Relaxed structures from a DFT study of Si on Ga's site in InGaAs2 (P-4m2)

They can include metastable forms and reference structures, such as a clean host or a free molecule. Learned potentials proposed many of the starting structures, and made any amorphous part.

A periodic cell (As128Ga63In64Si, charge +1), relaxed in HSE06:
256
Lattice="-16.6389 0 11.8529 16.6389 0 11.8529 0 16.6389 -11.8529" pbc="T T T"
As -0.009 14.554 -10.262
As -2.086 16.63 -7.517
In -0.001 8.324 -5.93
In -0.003 12.482 -5.931
As -0.001 6.242 -4.337
As -4.161 10.399 -4.331
As 0 10.404 -4.335
As 4.158 10.404 -4.335
As -8.326 14.564 -4.325
As -4.163 14.558 -4.329
As 0.009 14.57 -4.345
As 4.15 14.569 -4.345
As 8.321 14.558 -4.329
Ga -2.072 6.238 -2.957
Ga -6.24 10.399 -2.964
Ga -2.08 10.404 -2.967
Ga 2.079 10.407 -2.968
Ga 6.238 10.404 -2.967
Ga -10.408 14.561 -2.957
Ga -6.245 14.56 -2.96
Ga -2.079 14.567 -2.969
Ga 2.079 14.566 -2.964
Ga 6.237 14.567 -2.969
Ga 10.404 14.56 -2.96
As -2.082 8.322 -1.597
As 2.079 8.324 -1.6
As -6.24 12.479 -1.596
As -2.076 12.485 -1.601
As 2.079 12.484 -1.599
As 6.235 12.485 -1.601
In -4.157 4.162 0.004
In 0.025 4.177 -0.005
In 4.133 4.177 -0.005
In -4.162 8.323 -0.001
In -0.001 8.33 -0.009
In 4.16 8.33 -0.009
In 8.32 8.323 -0.001
In -8.319 12.475 -0.001
In -4.158 12.482 -0.005
In 0 12.482 -0.002
In 4.158 12.482 -0.002
In 8.316 12.482 -0.005
In -16.614 16.621 -0.005
In -12.506 16.621 -0.005
In -8.324 16.637 0.004
In 12.482 16.637 0.004
As -4.13 2.08 1.598
As 0.073 2.08 1.631
As 4.085 2.08 1.631
As -8.32 6.241 1.595
As -4.163 6.242 1.594
As -0.01 6.245 1.59
As 4.167 6.245 1.59
As 8.322 6.242 1.595
As -12.479 10.399 1.594
As -8.32 10.396 1.592
As -4.161 10.402 1.592
As -0.002 10.399 1.594
As 4.16 10.399 1.594
As 8.319 10.402 1.592
As 12.478 10.397 1.592
As -12.471 14.554 1.59
As -8.317 14.556 1.595
As -4.161 14.558 1.595
As -0.001 14.557 1.596
As 4.16 14.557 1.596
As 8.319 14.558 1.595
As 12.476 14.556 1.595
Ga 2.079 6.23 2.923
Ga -14.56 14.568 2.923
Ga -6.225 2.08 2.968
Ga -2.071 2.08 3.003
Si 2.079 2.079 2.964
Ga 6.229 2.08 3.003
Ga -10.399 6.241 2.963
Ga -6.243 6.243 2.966
Ga -2.09 6.249 2.963
Ga 6.248 6.249 2.963
Ga 10.401 6.243 2.966
Ga -14.56 10.414 2.958
Ga -10.397 10.397 2.961
Ga -6.24 10.399 2.963
Ga -2.084 10.402 2.96
Ga 2.079 10.384 2.958
Ga 6.242 10.402 2.96
Ga 10.399 10.399 2.963
Ga 14.555 10.397 2.961
Ga -10.391 14.549 2.963
Ga 14.549 14.55 2.963
Ga -6.238 14.556 2.966
Ga -2.082 14.558 2.963
Ga 2.079 14.551 2.962
Ga 6.24 14.558 2.963
Ga 10.396 14.556 2.966
As 2.079 0.072 4.296
As 2.079 4.086 4.295
As -6.24 4.161 4.332
As -2.086 4.169 4.336
As 6.244 4.168 4.336
As -10.399 8.32 4.331
As -6.243 8.32 4.334
As -2.083 8.322 4.332
As 2.079 8.289 4.328
As 6.242 8.322 4.331
As 10.401 8.32 4.334
As -14.56 12.509 4.328
As -10.397 12.476 4.332
As -6.237 12.479 4.334
As -2.082 12.479 4.331
As 2.079 12.466 4.329
As 6.24 12.479 4.331
As 10.396 12.479 4.334
As 14.556 12.476 4.332
As -10.395 16.63 4.336
As 2.079 16.635 4.328
In -8.323 0.001 5.928
In -4.172 -0.001 5.936
In -0.019 0.026 5.931
In 4.177 0.026 5.931
In 8.33 -0.001 5.935
In -0.018 4.134 5.931
In 4.177 4.134 5.931
In -8.323 4.159 5.928
In -4.172 4.16 5.936
In 8.33 4.16 5.935
In 12.481 4.159 5.928
In -12.479 8.324 5.923
In -8.323 8.317 5.931
In -4.164 8.321 5.928
In -0.003 8.316 5.922
In 4.161 8.316 5.922
In 8.323 8.321 5.927
In 12.482 8.317 5.931
In -12.478 12.482 5.922
In -8.316 12.478 5.928
In -4.157 12.482 5.931
In -0.001 12.474 5.922
In 4.159 12.474 5.922
In 8.316 12.482 5.931
In 12.475 12.478 5.928
In -0.001 16.636 5.92
In 4.159 16.636 5.92
As -12.479 2.08 7.514
As -8.326 2.08 7.525
As -4.166 2.08 7.527
As -0.003 2.08 7.543
As 4.161 2.08 7.543
As 8.324 2.08 7.527
As 12.484 2.08 7.525
As -12.479 6.242 7.516
As -8.326 6.235 7.528
As -4.163 6.241 7.524
As 0.009 6.229 7.507
As 4.149 6.229 7.507
As 8.321 6.241 7.523
As 12.484 6.235 7.528
As -8.32 10.399 7.522
As -4.161 10.4 7.522
As 0 10.394 7.517
As 4.158 10.394 7.517
As 8.319 10.4 7.521
As -4.154 14.564 7.528
As -0.001 14.557 7.516
As 4.16 14.557 7.516
Ga -10.407 2.08 8.89
Ga -6.248 2.08 8.895
Ga -2.094 2.08 8.904
Ga 2.079 2.08 8.91
Ga 6.252 2.08 8.904
Ga 10.406 2.08 8.895
Ga -10.408 6.237 8.896
Ga -6.245 6.239 8.893
Ga -2.079 6.231 8.883
Ga 2.079 6.233 8.889
Ga 6.237 6.231 8.883
Ga 10.403 6.239 8.893
Ga -14.56 6.252 8.876
Ga -6.24 10.399 8.89
Ga -2.08 10.395 8.886
Ga 2.079 10.392 8.884
Ga 6.238 10.395 8.886
Ga 2.079 14.546 8.875
Ga -2.072 14.561 8.896
As -14.56 4.162 10.236
As 2.079 16.636 10.236
As -10.411 0.01 10.272
As -6.245 0.001 10.262
As -2.083 -0.001 10.263
As 2.079 -0.001 10.265
As 6.241 -0.001 10.263
As 10.404 0.001 10.262
As -10.411 4.15 10.272
As -6.245 4.159 10.262
As -2.083 4.161 10.263
As 2.079 4.161 10.265
As 6.241 4.161 10.263
As 10.404 4.159 10.261
As 14.569 4.15 10.272
As -10.399 8.322 10.256
As -6.24 8.32 10.258
As -2.076 8.314 10.252
As 2.079 8.314 10.254
As 6.234 8.314 10.251
As 10.398 8.32 10.257
As -6.241 12.479 10.257
As -2.082 12.477 10.256
As 2.079 12.474 10.252
As 6.24 12.477 10.256
In -4.158 8.316 11.849
In 8.316 8.316 11.848
In -0.001 12.468 11.844
In 4.16 12.468 11.844
In -4.166 -0.001 11.857
In -0.003 0 11.859
In 4.161 0 11.859
In 8.324 0 11.857
In -8.324 4.162 11.857
In -4.165 4.16 11.857
In -0.003 4.16 11.859
In 4.161 4.16 11.859
In 8.324 4.16 11.856
In 0 8.317 11.851
In 4.158 8.317 11.851
In -4.162 12.475 11.852
As -4.173 2.08 13.45
As 8.332 2.08 13.45
As -4.161 6.241 13.448
As -0.001 6.242 13.449
As 4.16 6.242 13.449
As -0.001 10.399 13.447
As -8.351 2.08 13.451
As -0.005 2.08 13.451
As 4.163 2.08 13.451
Ga -6.255 2.08 14.821
Ga -2.088 2.08 14.817
Ga 2.079 2.08 14.816
Ga 6.247 2.08 14.817
Ga -2.082 6.241 14.816
Ga 2.079 6.247 14.815
As -6.24 -0.001 16.185
As -2.083 -0.001 16.182
As 6.241 -0.001 16.182
As 10.399 -0.001 16.185
As -6.24 4.161 16.185
As -2.083 4.16 16.182
As 2.079 4.164 16.181
As 6.241 4.16 16.182
As -2.082 8.32 16.184
As 2.079 8.332 16.182
In -4.158 0.001 17.781
In -0.001 4.162 17.773
In 4.159 4.162 17.773
As -0.002 2.08 19.366
Ga -2.074 2.08 20.743
Ga 2.079 2.08 20.722
As -2.07 0.01 22.125

A periodic cell (As128Ga63In64Si, charge +1), relaxed in DD-r2SCAN (8% exact exchange):
256
Lattice="-16.578 0 11.8196 16.578 0 11.8196 0 16.578 -11.8196" pbc="T T T"
As -0.009 14.501 -10.229
As -2.078 16.569 -7.499
In -0.001 8.294 -5.913
In -0.003 12.436 -5.914
As -0.001 6.219 -4.32
As -4.145 10.36 -4.315
As 0 10.365 -4.319
As 4.143 10.365 -4.319
As -8.295 14.51 -4.309
As -4.147 14.504 -4.313
As 0.009 14.515 -4.329
As 4.135 14.515 -4.329
As 8.291 14.504 -4.313
Ga -6.217 10.361 -2.955
Ga -2.072 10.366 -2.958
Ga 2.072 10.368 -2.959
Ga 6.216 10.366 -2.958
Ga -6.222 14.506 -2.951
Ga -2.071 14.514 -2.961
Ga 2.072 14.512 -2.954
Ga 6.215 14.514 -2.961
Ga 10.365 14.506 -2.951
Ga -2.065 6.215 -2.949
Ga -10.37 14.507 -2.949
As -2.074 8.291 -1.596
As 2.072 8.294 -1.599
As -6.217 12.433 -1.594
As -2.068 12.439 -1.6
As 2.072 12.438 -1.597
As 6.212 12.439 -1.6
In -4.143 4.147 0.005
In 0.023 4.162 -0.005
In 4.12 4.162 -0.005
In -4.146 8.293 -0.001
In -0.001 8.3 -0.008
In 4.145 8.3 -0.009
In 8.29 8.293 -0.001
In -8.288 12.429 -0.001
In -4.142 12.437 -0.004
In 0 12.436 -0.001
In 4.143 12.436 -0.001
In 8.286 12.437 -0.004
In 12.431 12.429 -0.001
In -16.555 16.56 -0.005
In -12.458 16.56 -0.005
In -8.292 16.576 0.005
In 12.435 16.576 0.005
As -4.116 2.072 1.598
As 0.068 2.072 1.628
As 4.075 2.072 1.628
As -8.289 6.218 1.595
As -4.148 6.22 1.594
As -0.009 6.222 1.59
As 4.153 6.222 1.59
As 8.291 6.22 1.594
As -12.433 10.361 1.594
As -8.289 10.358 1.592
As -4.146 10.364 1.592
As -0.001 10.361 1.594
As 4.145 10.361 1.594
As 8.289 10.364 1.592
As 12.432 10.358 1.592
As -12.425 14.501 1.59
As -8.286 14.503 1.594
As -4.145 14.505 1.595
As -0.001 14.504 1.596
As 4.145 14.503 1.596
As 8.289 14.505 1.595
As 12.43 14.503 1.594
Ga 2.072 6.209 2.916
Ga -14.506 14.513 2.916
Ga -6.203 2.072 2.96
Ga -2.065 2.072 2.994
Si 2.072 2.072 2.955
Ga 6.209 2.072 2.994
Ga -10.361 6.218 2.955
Ga -6.22 6.22 2.958
Ga -2.082 6.226 2.955
Ga 6.226 6.226 2.955
Ga 10.363 6.22 2.958
Ga 2.072 10.347 2.95
Ga -14.506 10.375 2.95
Ga -10.359 10.359 2.953
Ga -6.217 10.361 2.955
Ga -2.076 10.364 2.953
Ga 6.219 10.364 2.953
Ga 10.361 10.361 2.955
Ga 14.502 10.359 2.953
Ga -10.352 14.496 2.955
Ga -6.215 14.503 2.958
Ga -2.074 14.505 2.955
Ga 2.072 14.498 2.954
Ga 6.217 14.505 2.955
Ga 10.358 14.503 2.958
Ga 14.496 14.496 2.955
As 2.072 0.069 4.283
As -6.217 4.145 4.316
As 2.072 4.076 4.283
As -2.078 4.153 4.32
As 6.221 4.153 4.32
As -10.361 8.289 4.316
As -6.22 8.29 4.318
As -2.076 8.292 4.316
As 2.072 8.26 4.313
As 6.219 8.292 4.316
As 10.364 8.29 4.318
As -10.359 12.43 4.316
As -6.214 12.433 4.318
As -2.074 12.433 4.316
As 2.072 12.421 4.314
As 6.217 12.433 4.316
As 10.358 12.433 4.318
As 14.502 12.43 4.316
As -14.506 12.462 4.313
As -10.357 16.569 4.32
As 2.072 16.574 4.313
In -8.292 0.001 5.912
In -4.156 -0.001 5.919
In -0.018 0.024 5.916
In 4.162 0.024 5.916
In 8.299 -0.001 5.919
In -8.292 4.143 5.912
In -4.156 4.145 5.919
In -0.018 4.121 5.916
In 4.162 4.121 5.916
In 8.299 4.145 5.919
In 12.435 4.144 5.912
In -12.433 8.294 5.906
In -8.293 8.286 5.914
In -4.149 8.29 5.911
In -0.003 8.287 5.906
In 4.146 8.287 5.906
In 8.292 8.29 5.911
In 12.436 8.286 5.914
In -12.432 12.436 5.906
In -8.286 12.432 5.911
In -4.142 12.436 5.914
In -0.001 12.429 5.907
In 4.145 12.429 5.906
In 8.285 12.436 5.914
In 12.429 12.432 5.911
In -0.001 16.576 5.904
In 4.144 16.576 5.904
As -12.433 2.072 7.497
As -8.294 2.072 7.508
As -4.15 2.072 7.509
As -0.003 2.072 7.525
As 4.146 2.072 7.525
As 8.293 2.072 7.509
As 12.438 2.072 7.508
As -12.433 6.219 7.5
As -8.295 6.212 7.511
As -4.147 6.218 7.506
As 0.009 6.207 7.491
As 4.135 6.207 7.491
As 8.291 6.218 7.506
As 12.439 6.212 7.511
As -8.289 10.361 7.505
As -4.145 10.362 7.505
As 0 10.357 7.501
As 4.143 10.357 7.501
As 8.289 10.362 7.505
As -4.139 14.51 7.511
As -0.001 14.504 7.5
As 4.145 14.504 7.5
Ga -10.368 2.072 8.865
Ga -6.224 2.072 8.87
Ga -2.085 2.072 8.879
Ga 2.072 2.072 8.885
Ga 6.229 2.072 8.879
Ga 10.368 2.072 8.87
Ga -14.506 6.229 8.851
Ga -10.37 6.215 8.871
Ga -6.222 6.216 8.868
Ga -2.071 6.209 8.859
Ga 2.072 6.211 8.865
Ga 6.215 6.209 8.859
Ga 10.365 6.216 8.868
Ga -6.217 10.361 8.865
Ga -2.072 10.357 8.862
Ga 2.072 10.354 8.86
Ga 6.216 10.357 8.862
Ga -2.065 14.507 8.871
Ga 2.072 14.493 8.851
As -10.371 0.009 10.239
As -6.221 0.001 10.229
As -2.075 -0.001 10.23
As 2.072 -0.001 10.233
As 6.218 -0.001 10.23
As 10.365 0.001 10.229
As -14.506 4.147 10.205
As -10.371 4.135 10.239
As -6.221 4.144 10.229
As -2.075 4.145 10.231
As 2.072 4.146 10.233
As 6.218 4.145 10.231
As 10.365 4.144 10.229
As 14.515 4.135 10.239
As -10.36 8.291 10.224
As -6.217 8.289 10.225
As -2.068 8.283 10.219
As 2.072 8.284 10.222
As 6.212 8.283 10.22
As 10.36 8.289 10.225
As -6.218 12.433 10.225
As -2.074 12.431 10.224
As 2.072 12.429 10.221
As 6.218 12.431 10.224
As 2.072 16.576 10.205
In -4.149 -0.001 11.824
In -0.003 0 11.826
In 4.146 0 11.826
In 8.293 -0.001 11.824
In -8.292 4.147 11.824
In -4.149 4.145 11.824
In -0.003 4.145 11.826
In 4.146 4.145 11.826
In 8.293 4.145 11.824
In -4.142 8.286 11.816
In 0 8.287 11.818
In 4.143 8.287 11.818
In 8.286 8.286 11.816
In -0.001 12.423 11.811
In 4.145 12.423 11.811
As -8.318 2.072 13.417
As -4.158 2.072 13.416
As -0.004 2.072 13.417
As 4.148 2.072 13.417
As 8.301 2.072 13.416
As -4.145 6.218 13.415
As -0.001 6.219 13.416
As 4.145 6.219 13.416
As -0.001 10.361 13.414
Ga -6.231 2.072 14.78
Ga -2.08 2.072 14.776
Ga 2.072 2.072 14.775
Ga 6.224 2.072 14.776
Ga -2.074 6.218 14.775
Ga 2.072 6.224 14.774
As -6.217 -0.001 16.136
As -2.075 -0.001 16.134
As 6.218 -0.001 16.134
As 10.361 -0.001 16.136
As -6.217 4.145 16.136
As -2.075 4.145 16.134
As 2.072 4.148 16.132
As 6.218 4.145 16.134
As -2.074 8.289 16.135
As 2.072 8.302 16.134
In -4.143 0.001 17.731
In -0.001 4.147 17.724
In 4.144 4.147 17.724
As -0.002 2.072 19.317
Ga -2.067 2.072 20.685
Ga 2.072 2.072 20.665
As -2.063 0.009 22.059

A periodic cell (As128Ga63In64Si, charge +1), relaxed in r2SCAN:
256
Lattice="-16.6121 0 11.8449 16.6121 0 11.8449 0 16.6121 -11.8449" pbc="T T T"
As -0.009 14.53 -10.25
As -2.082 16.603 -7.516
In -0.001 8.311 -5.926
In -0.002 12.461 -5.927
As -0.001 6.231 -4.329
As -4.154 10.382 -4.323
As 0 10.387 -4.327
As 4.152 10.387 -4.327
As -8.313 14.54 -4.317
As -4.156 14.534 -4.321
As 0.009 14.545 -4.337
As 4.143 14.545 -4.337
As 8.308 14.534 -4.321
Ga -2.069 6.228 -2.955
Ga -6.23 10.383 -2.961
Ga -2.077 10.387 -2.964
Ga 2.076 10.39 -2.966
Ga 6.229 10.387 -2.964
Ga -10.391 14.537 -2.955
Ga -6.235 14.536 -2.957
Ga -2.076 14.544 -2.967
Ga 2.076 14.542 -2.961
Ga 6.228 14.544 -2.967
Ga 10.387 14.536 -2.957
As -2.079 8.308 -1.601
As 2.076 8.311 -1.604
As -6.229 12.459 -1.599
As -2.072 12.465 -1.605
As 2.076 12.464 -1.602
As 6.225 12.465 -1.605
In -4.151 4.155 0.005
In 0.024 4.171 -0.005
In 4.128 4.171 -0.005
In -4.155 8.31 -0.001
In -0.001 8.317 -0.009
In 4.153 8.317 -0.009
In 8.307 8.31 -0.001
In -8.305 12.455 -0.001
In -4.151 12.462 -0.004
In 0 12.461 -0.002
In 4.152 12.461 -0.002
In 8.303 12.462 -0.004
In 12.457 12.455 -0.001
In -16.588 16.594 -0.005
In -12.484 16.594 -0.005
In -8.309 16.61 0.005
In 12.461 16.61 0.005
As -4.124 2.077 1.602
As 0.068 2.076 1.632
As 4.084 2.076 1.632
As -8.306 6.231 1.599
As -4.157 6.233 1.599
As -0.009 6.235 1.594
As 4.161 6.235 1.595
As 8.308 6.233 1.599
As -12.459 10.382 1.598
As -8.306 10.38 1.596
As -4.154 10.385 1.596
As -0.001 10.383 1.598
As 4.153 10.383 1.598
As 8.306 10.386 1.596
As 12.458 10.38 1.596
As -12.451 14.53 1.595
As -8.304 14.533 1.599
As -4.154 14.534 1.599
As -0.001 14.533 1.601
As 4.153 14.533 1.601
As 8.306 14.535 1.599
As 12.456 14.533 1.599
Ga 2.076 6.221 2.922
Ga -14.536 14.543 2.923
Ga -6.216 2.077 2.967
Ga -2.069 2.077 3.001
Si 2.076 2.076 2.962
Ga 6.221 2.076 3.001
Ga -10.382 6.231 2.961
Ga -6.233 6.233 2.964
Ga -2.087 6.239 2.962
Ga 6.238 6.239 2.962
Ga 10.385 6.233 2.964
Ga -14.536 10.397 2.957
Ga -10.38 10.38 2.959
Ga -6.23 10.383 2.962
Ga -2.08 10.385 2.959
Ga 2.076 10.368 2.956
Ga 6.232 10.385 2.959
Ga 10.382 10.383 2.961
Ga 14.532 10.38 2.959
Ga -10.374 14.526 2.962
Ga -6.228 14.532 2.964
Ga -2.078 14.534 2.961
Ga 2.076 14.528 2.961
Ga 6.23 14.535 2.961
Ga 10.38 14.533 2.964
Ga 14.526 14.526 2.962
As 2.076 0.068 4.292
As 2.076 4.084 4.291
As -6.23 4.154 4.325
As -2.083 4.162 4.329
As 6.234 4.162 4.329
As -10.382 8.306 4.324
As -6.233 8.307 4.327
As -2.08 8.309 4.324
As 2.076 8.277 4.321
As 6.232 8.309 4.324
As 10.385 8.307 4.327
As 2.076 12.446 4.322
As -14.536 12.488 4.321
As -10.38 12.456 4.325
As -6.227 12.458 4.327
As -2.078 12.459 4.324
As 6.23 12.459 4.324
As 10.379 12.459 4.327
As 14.532 12.456 4.324
As -10.378 16.603 4.329
As 2.076 16.608 4.321
In -8.309 0.001 5.925
In -4.165 0 5.932
In -0.018 0.024 5.929
In 4.17 0.024 5.929
In 8.317 -0.001 5.932
In -0.019 4.129 5.929
In 4.17 4.129 5.929
In -8.309 4.152 5.925
In -4.165 4.154 5.932
In 8.317 4.154 5.932
In 12.461 4.152 5.924
In -12.459 8.311 5.919
In -8.31 8.303 5.927
In -4.158 8.307 5.924
In -0.003 8.304 5.918
In 4.154 8.304 5.918
In 8.309 8.308 5.924
In 12.462 8.303 5.927
In -12.458 12.461 5.918
In -8.303 12.458 5.924
In -4.15 12.462 5.927
In -0.001 12.454 5.919
In 4.153 12.454 5.919
In 8.302 12.462 5.927
In 12.455 12.458 5.924
In -0.001 16.61 5.916
In 4.153 16.61 5.916
As -12.458 2.076 7.514
As -8.312 2.077 7.525
As -4.159 2.077 7.527
As -0.003 2.076 7.543
As 4.155 2.076 7.543
As 8.311 2.077 7.527
As 12.464 2.077 7.525
As -12.459 6.231 7.516
As -8.312 6.225 7.528
As -4.156 6.231 7.524
As 0.009 6.22 7.508
As 4.143 6.22 7.508
As 8.308 6.231 7.523
As 12.465 6.225 7.527
As -8.306 10.382 7.522
As -4.154 10.383 7.522
As 0 10.378 7.518
As 4.152 10.378 7.518
As 8.306 10.383 7.522
As -4.147 14.54 7.528
As -0.001 14.533 7.516
As 4.153 14.534 7.516
Ga -10.389 2.076 8.884
Ga -6.238 2.077 8.889
Ga -2.09 2.077 8.898
Ga 2.076 2.076 8.904
Ga 6.242 2.077 8.898
Ga 10.39 2.077 8.889
Ga -14.536 6.242 8.87
Ga -10.391 6.228 8.89
Ga -6.235 6.229 8.888
Ga -2.076 6.221 8.878
Ga 2.076 6.223 8.884
Ga 6.227 6.221 8.878
Ga 10.387 6.229 8.887
Ga -6.23 10.383 8.884
Ga -2.076 10.378 8.881
Ga 2.076 10.375 8.879
Ga 6.229 10.378 8.88
Ga -2.069 14.537 8.89
Ga 2.076 14.523 8.87
As 10.387 0.001 10.25
As -14.536 4.155 10.225
As 10.387 4.152 10.25
As -10.382 8.308 10.244
As -6.229 8.306 10.246
As -2.072 8.3 10.24
As 2.076 8.301 10.243
As 6.224 8.3 10.24
As 10.381 8.306 10.246
As -6.231 12.459 10.246
As -2.079 12.457 10.244
As 2.076 12.454 10.241
As 6.231 12.457 10.244
As 2.076 16.61 10.225
As -10.392 0.009 10.26
As -6.235 0.001 10.25
As -2.079 -0.001 10.252
As 2.076 -0.002 10.254
As 6.231 -0.001 10.251
As -10.393 4.144 10.26
As 14.545 4.144 10.26
As -6.235 4.152 10.25
As -2.079 4.154 10.252
As 2.076 4.155 10.254
As 6.231 4.154 10.251
In -4.158 -0.001 11.849
In 8.311 0 11.849
In -8.309 4.155 11.85
In -4.158 4.154 11.849
In 8.31 4.154 11.849
In -4.151 8.303 11.841
In 0.001 8.304 11.843
In 4.152 8.304 11.843
In 8.303 8.303 11.841
In -0.001 12.448 11.836
In 4.153 12.448 11.836
In -0.003 0 11.851
In 4.155 0 11.851
In -0.003 4.153 11.851
In 4.155 4.153 11.851
As -8.336 2.076 13.447
As -4.167 2.076 13.446
As -0.005 2.076 13.447
As 4.157 2.076 13.447
As 8.319 2.077 13.445
As -4.154 6.231 13.444
As -0.001 6.232 13.446
As 4.153 6.232 13.446
As -0.001 10.382 13.443
Ga -6.245 2.076 14.811
Ga -2.085 2.076 14.807
Ga 2.076 2.076 14.806
Ga 6.237 2.077 14.807
Ga -2.078 6.231 14.806
Ga 2.076 6.237 14.806
As -6.23 -0.001 16.17
As -2.079 -0.001 16.167
As 6.231 -0.001 16.167
As 10.382 -0.001 16.17
As -6.23 4.154 16.169
As -2.079 4.154 16.167
As 2.076 4.157 16.165
As 6.231 4.154 16.167
As -2.078 8.307 16.168
As 2.076 8.319 16.167
In -4.151 0.001 17.769
In -0.001 4.155 17.761
In 4.153 4.155 17.761
As -0.002 2.076 19.358
Ga -2.071 2.077 20.729
Ga 2.076 2.076 20.709
As -2.068 0.009 22.105
